Relaxed structures from a DFT study of these cases:
- HfCl4 adsorbed on a full inhibitor layer of aniline (bound by aniline → C6H6N* + H*; 4.5 per nm²) on bare C54-TiSi2(001)
- the reaction [C6H6N]* + HfCl4 → Cl* + [C6H6N]HfCl3 at a full inhibitor layer of aniline (bound by aniline → C6H6N* + H*; 4.5 per nm²) on bare C54-TiSi2(001)
- the reaction HfCl4 → HfCl3* + Cl* at a full inhibitor layer of aniline (bound by aniline → C6H6N* + H*; 4.5 per nm²) on bare C54-TiSi2(001)
- HfCl4 adsorbed on a full inhibitor layer of aniline (bound by aniline → C6H6N* + H*; 4.5 per nm²), less one molecule per cell, on bare C54-TiSi2(001)
- the reaction [C6H6N]* + HfCl4 → Cl* + [C6H6N]HfCl3 at a full inhibitor layer of aniline (bound by aniline → C6H6N* + H*; 4.5 per nm²), less one molecule per cell, on bare C54-TiSi2(001)
- the reaction HfCl4 → HfCl3* + Cl* at a full inhibitor layer of aniline (bound by aniline → C6H6N* + H*; 4.5 per nm²), less one molecule per cell, on bare C54-TiSi2(001)

They can include metastable forms and reference structures, such as a clean host or a free molecule. Learned potentials proposed many of the starting structures, and made any amorphous part.

A slab (C36Cl4H42HfN6Si64Ti32), relaxed in r2SCAN+rVV10 with the first 48 atoms held:
185
Lattice="12.5473 0 0 -1.763 12.492 0 0 0 30" pbc="T T F"
Si 4.962 0.254 6
Ti 2.242 0.781 6
Si 12.07 1.307 6
Si 9.447 1.816 6
Ti 6.727 2.342 6
Si 4.008 2.869 6
Si 1.384 3.377 6
Ti 11.212 3.904 6
Si 8.493 4.43 6
Si 5.869 4.939 6
Ti 3.15 5.465 6
Si 0.43 5.992 6
Si 10.354 6.5 6
Ti 7.634 7.027 6
Si 4.915 7.553 6
Si 2.292 8.062 6
Ti -0.428 8.588 6
Si 9.4 9.115 6
Si 6.776 9.623 6
Ti 4.057 10.15 6
Si 1.338 10.676 6
Si -1.286 11.184 6
Ti 8.542 11.711 6
Si 5.822 12.238 6
Ti 0 0 8.127
Si 9.828 0.527 8.127
Si 7.204 1.035 8.127
Ti 4.485 1.562 8.127
Si 1.765 2.088 8.127
Si 11.689 2.596 8.127
Ti 8.97 3.123 8.127
Si 6.25 3.65 8.127
Si 3.627 4.158 8.127
Ti 0.907 4.684 8.127
Si 10.735 5.211 8.127
Si 8.112 5.719 8.127
Ti 5.392 6.246 8.127
Si 2.673 6.773 8.127
Si 0.049 7.281 8.127
Ti 9.877 7.808 8.127
Si 7.158 8.334 8.127
Si 4.534 8.842 8.127
Ti 1.815 9.369 8.127
Si -0.905 9.896 8.127
Si 9.019 10.404 8.127
Ti 6.299 10.931 8.127
Si 3.58 11.457 8.127
Si 0.956 11.965 8.127
Ti 10.757 1.562 10.227
Si 5.397 2.607 10.234
Si 10.786 8.848 10.242
Si 3.58 0.486 10.265
Si 0.918 1.058 10.286
Si 8.061 2.081 10.255
Ti 2.69 3.119 10.303
Si -0.022 3.617 10.274
Si 9.906 4.152 10.303
Ti 7.171 4.691 10.297
Si 4.452 5.219 10.251
Si 1.825 5.737 10.271
Ti -0.86 6.219 10.298
Si 8.977 6.724 10.27
Si 6.311 7.314 10.306
Ti 3.597 7.843 10.283
Si 0.907 8.304 10.279
Si 5.362 9.862 10.341
Si 2.753 10.391 10.31
Ti 0.048 10.913 10.27
Si 9.889 11.458 10.287
Si 7.226 12.026 10.276
Ti 4.545 12.442 10.291
Ti 8.102 9.389 10.371
Si 5.775 1.39 12.247
Si 11.102 0.302 12.35
Si 3.196 1.708 12.334
Si 10.285 2.871 12.335
Si 7.7 3.292 12.302
Si 4.006 6.445 12.258
Si 11.161 7.665 12.271
Si 8.579 7.881 12.326
Si 0.631 9.53 12.334
Si -0.262 12.281 12.333
Ti 4.9 3.848 12.423
Si 2.31 4.499 12.394
Si -0.46 4.84 12.433
Si 6.532 5.955 12.409
Si 7.724 10.878 12.431
Si 5.019 11.06 12.442
Ti 8.442 0.83 12.54
Ti 10.492 10.166 12.521
Ti 0.414 2.347 12.596
Ti 9.459 5.466 12.639
Ti 1.294 6.959 12.567
Si 3.098 9.062 12.595
Ti 2.319 11.692 12.625
Ti 5.771 8.47 12.663
H 11.883 0.971 13.532
H -1.007 11.633 13.513
H 3.362 3.993 13.627
H 6.058 4.879 13.607
H 11.187 5.321 13.648
H 8.051 10.468 13.882
N 3.947 8.713 14.21
H 5.968 2.001 14.48
N 0.871 2.63 14.505
N 8.854 5.346 14.525
N 1.102 6.707 14.495
H 1.234 3.58 14.554
H 8.074 5.993 14.643
H 4.919 6.169 14.598
H 4.018 9.657 14.597
N 2.146 11.846 14.56
H 4.54 0.144 14.739
N 8.434 0.907 14.743
H 2.047 6.389 14.74
H 11.105 7.478 14.747
Cl 10.303 9.902 14.764
H 9.401 1.189 14.934
Cl 6.861 8.62 14.944
H 0.444 9.824 15.007
Hf 6.636 11.22 15.011
H 10.885 3.681 15.131
H 12.407 0.278 15.421
C 3.857 7.871 15.381
C 6.344 2.019 15.493
C 4.458 6.615 15.466
C 0.342 6.696 15.651
C -0.984 7.138 15.664
C 7.622 1.537 15.759
C 0.936 2.12 15.79
C 9.157 4.821 15.763
C 1.602 11.467 15.778
C 0.739 10.373 15.893
C 10.265 3.979 15.97
C 0.34 0.906 16.163
H 4.525 2.843 16.256
Cl 4.77 11.068 16.389
C 5.527 2.505 16.504
H 2.079 3.796 16.496
H 2.797 9.353 16.513
C 3.323 8.413 16.554
H 5.108 5.013 16.718
H 7.517 5.831 16.726
C 4.593 5.965 16.689
Cl 8.239 11.314 16.716
C 1.59 2.872 16.784
C 10.843 7.199 16.844
H 9.832 7.588 16.821
H 4.389 0.506 16.885
C 8.38 5.188 16.878
H 1.92 5.908 16.872
C 0.897 6.259 16.864
C 1.969 12.144 16.955
C 8.079 1.591 17.078
C 0.302 9.952 17.139
H -0.361 9.103 17.202
H 9.072 1.238 17.314
C 10.613 3.591 17.255
H 11.486 2.969 17.403
C 0.334 0.516 17.492
C 5.972 2.514 17.818
C 3.487 7.782 17.777
H 10.648 12.071 17.76
C 4.144 6.561 17.86
C 0.174 6.314 18.041
C 11.416 6.795 18.044
C 7.257 2.06 18.09
C 1.578 2.474 18.109
C 8.734 4.788 18.153
C 1.56 11.696 18.195
C 0.726 10.588 18.298
C 9.864 4.001 18.353
C 0.929 1.3 18.476
H 5.329 2.87 18.615
H 3.081 8.256 18.663
H 4.292 6.074 18.817
H 2.067 3.089 18.857
H 8.128 5.102 18.996
H 0.635 5.98 18.964
H 10.849 6.844 18.964
H 7.633 2.071 19.106
H 1.89 12.224 19.083
H 0.392 10.232 19.266
H 10.157 3.7 19.352
H 0.913 0.98 19.51

A slab (C36H42N6Si64Ti32), relaxed in r2SCAN+rVV10 with the first 48 atoms held:
180
Lattice="12.5473 0 0 -1.763 12.492 0 0 0 27.5" pbc="T T F"
Si 4.962 0.254 6
Ti 2.242 0.781 6
Si 12.07 1.307 6
Si 9.447 1.816 6
Ti 6.727 2.342 6
Si 4.008 2.869 6
Si 1.384 3.377 6
Ti 11.212 3.904 6
Si 8.493 4.43 6
Si 5.869 4.939 6
Ti 3.15 5.465 6
Si 0.43 5.992 6
Si 10.354 6.5 6
Ti 7.634 7.027 6
Si 4.915 7.553 6
Si 2.292 8.062 6
Ti -0.428 8.588 6
Si 9.4 9.115 6
Si 6.776 9.623 6
Ti 4.057 10.15 6
Si 1.338 10.676 6
Si -1.286 11.184 6
Ti 8.542 11.711 6
Si 5.822 12.238 6
Ti 0 0 8.127
Si 9.828 0.527 8.127
Si 7.204 1.035 8.127
Ti 4.485 1.562 8.127
Si 1.765 2.088 8.127
Si 11.689 2.596 8.127
Ti 8.97 3.123 8.127
Si 6.25 3.65 8.127
Si 3.627 4.158 8.127
Ti 0.907 4.684 8.127
Si 10.735 5.211 8.127
Si 8.112 5.719 8.127
Ti 5.392 6.246 8.127
Si 2.673 6.773 8.127
Si 0.049 7.281 8.127
Ti 9.877 7.808 8.127
Si 7.158 8.334 8.127
Si 4.534 8.842 8.127
Ti 1.815 9.369 8.127
Si -0.905 9.896 8.127
Si 9.019 10.404 8.127
Ti 6.299 10.931 8.127
Si 3.58 11.457 8.127
Si 0.956 11.965 8.127
Ti 10.748 1.567 10.244
Si 5.388 2.608 10.246
Si 4.456 5.213 10.245
Si 10.821 8.826 10.245
Si 5.421 9.841 10.24
Si 3.569 0.482 10.271
Si 0.925 1.027 10.303
Si 8.063 2.058 10.259
Ti 2.678 3.119 10.316
Si -0.025 3.612 10.309
Si 9.888 4.167 10.285
Ti 7.178 4.684 10.318
Si 1.841 5.742 10.286
Si 8.961 6.746 10.286
Si 6.318 7.282 10.274
Ti 3.607 7.846 10.287
Si 0.911 8.316 10.293
Ti 8.116 9.383 10.291
Si 2.745 10.41 10.31
Ti 0.046 10.913 10.262
Si 9.87 11.465 10.278
Si 7.231 11.965 10.293
Ti 4.524 12.485 10.287
Ti -0.849 6.206 10.364
Si 4.023 6.427 12.248
Si 4.999 11.013 12.243
Si 11.034 0.245 12.325
Si 5.768 1.456 12.302
Si 3.174 1.692 12.335
Si 10.3 2.955 12.337
Si 7.706 3.237 12.318
Si 11.127 7.657 12.319
Si 8.554 7.991 12.332
Ti 4.87 3.863 12.431
Si 2.25 4.493 12.438
Si 6.5 5.945 12.444
Si 0.623 9.566 12.353
Ti 10.354 10.123 12.399
Si -0.341 12.164 12.385
Ti 5.837 8.537 12.475
Si 7.714 10.619 12.488
Ti 8.451 0.749 12.573
Ti 0.423 2.259 12.609
Si -0.361 4.834 12.566
Ti 9.308 5.435 12.586
Ti 1.393 7.037 12.588
Si 3.215 9.139 12.58
Ti 2.337 11.703 12.618
H 11.87 0.899 13.477
H -1.175 11.37 13.518
H 3.319 4.02 13.647
H 6.013 4.864 13.643
H 8.828 10.208 13.661
H -0.649 5.167 14.007
N 4.384 8.894 14.169
H 4.42 9.877 14.435
N 8.277 0.496 14.52
N 0.763 2.51 14.545
N 9.017 5.455 14.523
N 1.386 6.948 14.546
H 4.75 6.206 14.617
N 2.416 11.874 14.561
H 4.703 0.254 14.674
H 1.037 3.481 14.684
H 8.436 6.281 14.666
H 6.986 12.092 14.653
H 2.342 6.686 14.799
H 11.422 7.83 14.814
H 6.928 2.747 15.065
H 10.65 3.395 15.052
H 10.76 12.49 15.143
H 0.93 9.721 15.171
C 4.413 8.184 15.409
C 4.632 6.808 15.507
C 7.767 0.881 15.742
C 9.2 4.835 15.745
C 0.608 6.893 15.686
C -0.712 7.37 15.705
C 0.784 1.893 15.784
C 2.057 11.437 15.825
C 7.059 2.083 15.911
C 10.085 3.759 15.904
C 0.339 0.576 15.982
C 1.282 10.287 16.026
C 4.312 8.924 16.596
H 4.144 9.995 16.55
C 4.743 6.193 16.749
H 4.864 0.551 16.803
H 1.588 3.628 16.769
H 4.913 5.123 16.785
H 7.802 6.125 16.759
H 10.057 7.683 16.842
H 6.733 11.616 16.756
C 7.95 0.057 16.871
C 1.25 2.606 16.905
C 8.499 5.298 16.874
H 2.155 6.014 16.892
C 1.126 6.354 16.878
C 11.069 7.297 16.856
C 2.503 12.151 16.95
C 10.258 3.172 17.149
C 0.349 0.01 17.247
C 6.57 2.435 17.159
H 10.944 2.34 17.254
H 6.041 3.373 17.272
C 0.987 9.865 17.313
H 10.795 11.479 17.369
H 0.387 8.977 17.455
C 4.426 8.305 17.83
C 4.645 6.933 17.918
C 0.349 6.272 18.021
C 11.585 6.739 18.021
C 7.463 0.425 18.113
C 8.689 4.716 18.113
C 1.252 2.033 18.165
C 2.21 11.715 18.23
C 0.796 0.731 18.348
C 6.768 1.619 18.268
C 9.571 3.649 18.26
C 1.453 10.565 18.421
H 4.335 8.906 18.726
H 0.772 5.842 18.921
H 4.733 6.451 18.884
H 10.974 6.665 18.91
H 1.61 2.61 19.011
H 8.138 5.091 18.969
H 5.865 12.266 18.964
H 2.575 12.284 19.077
H 6.391 1.914 19.24
H 9.715 3.184 19.228
H 0.806 0.278 19.332
H 1.215 10.22 19.42

A slab (C30ClH36N5Si64Ti32), relaxed in r2SCAN+rVV10 with the first 48 atoms held:
168
Lattice="12.5473 0 0 -1.763 12.492 0 0 0 30" pbc="T T F"
Si 4.962 0.254 6
Ti 2.242 0.781 6
Si 12.07 1.307 6
Si 9.447 1.816 6
Ti 6.727 2.342 6
Si 4.008 2.869 6
Si 1.384 3.377 6
Ti 11.212 3.904 6
Si 8.493 4.43 6
Si 5.869 4.939 6
Ti 3.15 5.465 6
Si 0.43 5.992 6
Si 10.354 6.5 6
Ti 7.634 7.027 6
Si 4.915 7.553 6
Si 2.292 8.062 6
Ti -0.428 8.588 6
Si 9.4 9.115 6
Si 6.776 9.623 6
Ti 4.057 10.15 6
Si 1.338 10.676 6
Si -1.286 11.184 6
Ti 8.542 11.711 6
Si 5.822 12.238 6
Ti 0 0 8.127
Si 9.828 0.527 8.127
Si 7.204 1.035 8.127
Ti 4.485 1.562 8.127
Si 1.765 2.088 8.127
Si 11.689 2.596 8.127
Ti 8.97 3.123 8.127
Si 6.25 3.65 8.127
Si 3.627 4.158 8.127
Ti 0.907 4.684 8.127
Si 10.735 5.211 8.127
Si 8.112 5.719 8.127
Ti 5.392 6.246 8.127
Si 2.673 6.773 8.127
Si 0.049 7.281 8.127
Ti 9.877 7.808 8.127
Si 7.158 8.334 8.127
Si 4.534 8.842 8.127
Ti 1.815 9.369 8.127
Si -0.905 9.896 8.127
Si 9.019 10.404 8.127
Ti 6.299 10.931 8.127
Si 3.58 11.457 8.127
Si 0.956 11.965 8.127
Ti 10.76 1.571 10.249
Si 5.388 2.612 10.24
Ti 3.598 7.817 10.24
Si 3.57 0.481 10.275
Si 0.933 1.043 10.312
Si 8.073 2.058 10.26
Ti 2.693 3.124 10.315
Si -0.007 3.615 10.277
Si 9.887 4.171 10.283
Ti 7.17 4.692 10.302
Si 4.429 5.244 10.279
Si 1.841 5.735 10.288
Ti -0.86 6.227 10.319
Si 8.962 6.733 10.278
Si 6.306 7.302 10.295
Si 0.913 8.297 10.293
Si 10.809 8.82 10.267
Ti 8.104 9.376 10.332
Si 5.405 9.838 10.27
Si 2.724 10.431 10.276
Ti 0.025 10.919 10.265
Si 9.86 11.471 10.286
Si 7.228 11.983 10.283
Ti 4.533 12.474 10.299
Si 11.077 0.295 12.345
Si 5.77 1.447 12.286
Si 3.204 1.693 12.339
Si 10.285 2.936 12.334
Si 7.682 3.26 12.296
Si 4.072 6.505 12.33
Si 8.546 7.909 12.341
Si 3.168 9.233 12.317
Si 0.563 9.549 12.339
Si 5.099 11.031 12.319
Ti 4.928 3.886 12.43
Si 2.369 4.493 12.448
Si -0.341 4.884 12.417
Si 11.129 7.642 12.354
Ti 10.342 10.131 12.427
Si -0.349 12.178 12.399
Si 6.598 5.948 12.463
Si 7.766 10.728 12.476
Ti 8.459 0.764 12.59
Ti 0.432 2.326 12.61
Ti 9.381 5.431 12.596
Ti 5.843 8.54 12.629
Ti 2.319 11.698 12.62
Ti 1.331 6.98 12.676
H -1.181 11.412 13.547
H 11.822 0.928 13.552
H 6.107 4.894 13.642
H 0.08 5.744 13.646
H 3.411 4.01 13.652
H 8.795 10.245 13.691
N 9.242 5.277 14.54
N 8.419 0.698 14.573
N 1.678 7.198 14.591
N 5.818 8.767 14.577
N 2.49 11.796 14.56
H 4.944 0.039 14.731
H 6.413 2.463 14.736
H 9.273 4.269 14.703
H 2.572 7.684 14.681
H 5.851 9.784 14.656
H 9.127 0.013 14.835
Cl 0.864 2.559 14.837
H 9.303 7.902 15.029
H 0.542 10.016 14.988
H -0.742 6.235 15.339
H 5.858 6.193 15.307
C 7.84 1.19 15.727
C 6.775 2.108 15.692
C 9.031 5.898 15.762
C 5.619 8.263 15.849
C 2.065 11.312 15.787
C 1.254 6.873 15.872
C 9.087 7.291 15.898
C 1.018 10.384 15.89
C -0.027 6.371 16.141
C 5.659 6.886 16.115
H 5.307 10.211 16.72
H 5.34 3.246 16.785
H 8.721 4.043 16.816
H 3.103 7.513 16.762
C 6.179 2.563 16.858
C 8.771 5.124 16.907
C 5.368 9.144 16.917
H 3.489 12.478 16.907
C 8.289 0.77 16.995
C 2.125 7.088 16.953
C 2.676 11.762 16.97
H 9.116 0.068 17.054
C 8.899 7.885 17.136
C 0.591 9.937 17.129
H 8.951 8.965 17.219
H -0.209 9.207 17.185
C -0.4 6.071 17.441
C 5.475 6.421 17.406
H 5.531 5.357 17.597
H 11.152 5.69 17.626
C 6.634 2.139 18.102
C 8.581 5.728 18.139
C 7.698 1.242 18.156
C 1.743 6.785 18.247
C 5.176 8.666 18.203
C 2.242 11.309 18.205
C 8.649 7.112 18.264
C 1.196 10.397 18.295
C 0.477 6.269 18.502
C 5.236 7.3 18.458
H 6.164 2.494 19.011
H 8.379 5.109 19.006
H 4.969 9.366 19.004
H 8.071 0.9 19.115
H 2.438 6.967 19.058
H 2.726 11.676 19.104
H 8.496 7.583 19.227
H 0.859 10.038 19.26
H 0.172 6.033 19.514
H 5.097 6.923 19.463
